Relaxed structures: P-6m2 NbN(10-10) on P63/mmc WB2(10-12)

5 cells of NbN(10-10) on 1 of WB2(10-12), with [1-210] along [1-210]; the film is strained by +3.5% and +2.0% in the plane and −1.4% along its normal. The learned potential PET-MAD placed the film on the substrate, for up to three pairs of terminations. DFT then relaxed up to 6 Å on each side of the interface, with the rest of the substrate held and the rest of the film rigid, and the same atoms of each slab alone.

The interface (40 B, 25 N, 25 Nb and 20 W atoms), relaxed in r2SCAN+rVV10:
110
Lattice="3.0059 0 0 0 14.8714 0 0 0 38.4" pbc="T T F"
W 3.004 12.552 7.398
B 1.503 14.205 7.435
B 0 14.77 7.866
B 1.503 3.631 8.021
W 0.002 5.317 8.186
B 1.504 7.039 8.197
B 0 10.489 8.26
B 1.502 11.232 8.473
W 1.505 1.434 8.621
B 0.001 3.16 8.663
B 0.001 7.454 8.885
W 1.506 9.157 9.355
W 1.502 13.333 9.654
B 0 0.204 9.866
B 3.005 4.426 10.238
B 1.503 11.259 10.442
W 1.503 6.189 10.458
B 1.503 0.523 10.691
B 0.001 7.949 10.669
W 3.005 2.32 10.982
B 3.005 12.156 10.985
B 1.502 4.088 11.233
B 1.503 8.265 11.505
W 0.001 10.061 11.763
W 0 14.218 12.084
B 1.503 1.136 12.324
B 1.503 5.311 12.617
B 0 12.136 12.845
W 0 7.079 12.882
B 0 1.44 13.137
B 1.503 8.875 13.137
W 1.503 3.236 13.392
B 1.503 13.051 13.429
B 0 5.004 13.658
B 0 9.165 13.924
W 1.503 10.966 14.17
W 1.503 0.278 14.538
B 0 2.048 14.801
B 0 6.201 15.049
W 1.503 7.958 15.295
B 1.503 13.068 15.277
B 0 9.763 15.529
B 1.503 2.358 15.672
W 3.006 4.124 15.85
B 0 13.966 15.887
B 1.503 5.881 16.07
B 1.503 10.058 16.311
W 0 11.848 16.54
W 0 1.21 17.022
B 1.503 2.936 17.413
B 1.502 7.109 17.474
W 3.006 8.856 17.633
B 3.006 13.959 17.718
B 1.503 10.538 17.989
B 3.005 3.32 18.143
W 1.502 5.068 18.323
B 3.005 6.785 18.29
B 1.502 14.791 18.477
B 0 10.902 18.618
W 1.503 12.61 18.849
N 1.502 14.534 20.063
N 1.502 5.534 20.336
N 1.502 8.629 20.445
N 1.502 2.58 20.488
N 1.502 11.713 20.675
Nb 3.006 7.151 20.924
Nb 3.005 1.226 20.988
Nb 3.005 4.088 21.01
Nb 3.005 10.115 21.061
Nb 3.005 13.098 21.198
N 3.005 5.648 22.7
N 3.005 14.63 22.732
N 3.005 2.684 22.768
N 3.005 8.623 22.76
N 3.005 11.589 22.851
Nb 1.502 1.206 23.582
Nb 1.502 4.171 23.58
Nb 1.502 7.133 23.554
Nb 1.502 10.106 23.612
Nb 1.502 13.095 23.648
N 1.504 2.681 25.277
N 1.504 5.655 25.277
N 1.504 8.629 25.277
N 1.504 11.604 25.277
N 1.504 14.578 25.277
Nb 3.002 1.194 26.114
Nb 3.002 4.168 26.114
Nb 3.002 7.142 26.114
Nb 3.002 10.117 26.114
Nb 3.002 13.091 26.114
N 3.001 2.681 27.786
N 3.001 5.656 27.786
N 3.001 8.63 27.786
N 3.001 11.604 27.786
N 3.001 14.579 27.786
Nb 1.497 1.195 28.64
Nb 1.497 4.169 28.64
Nb 1.497 7.143 28.64
Nb 1.497 10.117 28.64
Nb 1.497 13.092 28.64
N 1.497 2.681 30.336
N 1.497 5.656 30.336
N 1.497 8.63 30.336
N 1.497 11.604 30.336
N 1.497 14.579 30.336
Nb 3 1.197 31.083
Nb 3 4.172 31.083
Nb 3 7.146 31.083
Nb 3 10.12 31.083
Nb 3 13.095 31.083

The slab of P63/mmc WB2(10-12) alone (40 B and 20 W atoms), relaxed in r2SCAN+rVV10:
60
Lattice="3.0059 0 0 0 14.8714 0 0 0 25.6" pbc="T T F"
W 3.004 12.552 7.059
B 1.503 14.205 7.096
B 0 14.77 7.527
B 1.503 3.631 7.683
W 0.002 5.317 7.847
B 1.504 7.039 7.858
B 0 10.489 7.922
B 1.502 11.232 8.135
W 1.505 1.434 8.283
B 0.001 3.16 8.325
B 0.001 7.454 8.547
W 1.506 9.157 9.016
W 1.502 13.333 9.316
B 0 0.204 9.528
B 3.005 4.426 9.9
W 1.503 6.189 10.12
B 1.503 11.259 10.104
B 0.001 7.949 10.331
B 1.503 0.523 10.353
W 3.005 2.32 10.643
B 3.005 12.156 10.647
B 1.502 4.088 10.895
B 1.503 8.265 11.166
W 0.001 10.061 11.424
W 0 14.218 11.745
B 1.503 1.136 11.986
B 1.503 5.311 12.278
W 0 7.079 12.544
B 0 12.136 12.507
B 0 1.44 12.799
B 1.503 8.875 12.799
W 1.503 3.236 13.054
B 1.503 13.051 13.091
B 0 5.004 13.319
B 0 9.188 13.608
W 1.503 10.962 13.856
W 1.503 0.255 14.177
B 0 2.051 14.439
B 0 6.217 14.71
W 1.503 7.982 14.949
B 1.503 13.05 14.957
B 1.503 2.389 15.29
B 0 9.769 15.277
W 0 4.118 15.457
B 0 13.945 15.485
B 1.503 5.905 15.748
B 1.503 10.112 16.068
W 0 11.861 16.277
W 0 1.2 16.605
B 1.503 2.868 17.126
B 1.503 7.175 17.258
W 0 8.926 17.352
B 0 13.996 17.521
B 1.503 14.764 17.749
B 0 3.337 17.755
W 1.503 5.042 17.795
B 0 6.737 18.017
B 1.503 10.296 18.355
W 1.503 12.627 18.46
B 0 10.94 18.571

The strained slab of P-6m2 NbN(10-10) alone (25 N and 25 Nb atoms), relaxed in r2SCAN+rVV10:
50
Lattice="3.0059 0 0 0 14.8714 0 0 0 24" pbc="T T F"
N 1.501 2.693 6.709
N 1.501 5.668 6.709
N 1.501 8.642 6.709
N 1.501 11.616 6.709
N 1.501 14.591 6.709
Nb 3.004 1.207 7.267
Nb 3.004 4.181 7.267
Nb 3.004 7.155 7.267
Nb 3.004 10.129 7.267
Nb 3.004 13.104 7.267
N 3.004 2.693 9.03
N 3.004 5.667 9.03
N 3.004 8.641 9.03
N 3.004 11.616 9.03
N 3.004 14.59 9.03
Nb 1.501 1.206 9.848
Nb 1.501 4.18 9.848
Nb 1.501 7.154 9.848
Nb 1.501 10.129 9.848
Nb 1.501 13.103 9.848
N 1.502 2.693 11.535
N 1.502 5.667 11.535
N 1.502 8.641 11.535
N 1.502 11.616 11.535
N 1.502 14.59 11.535
Nb 3.001 1.206 12.372
Nb 3.001 4.18 12.372
Nb 3.001 7.154 12.372
Nb 3.001 10.129 12.372
Nb 3.001 13.103 12.372
N 3 2.693 14.044
N 3 5.668 14.044
N 3 8.642 14.044
N 3 11.616 14.044
N 3 14.59 14.044
Nb 1.496 1.206 14.899
Nb 1.496 4.181 14.899
Nb 1.496 7.155 14.899
Nb 1.496 10.129 14.899
Nb 1.496 13.104 14.899
N 1.496 2.693 16.595
N 1.496 5.668 16.595
N 1.496 8.642 16.595
N 1.496 11.616 16.595
N 1.496 14.59 16.595
Nb 2.999 1.209 17.342
Nb 2.999 4.184 17.342
Nb 2.999 7.158 17.342
Nb 2.999 10.132 17.342
Nb 2.999 13.107 17.342
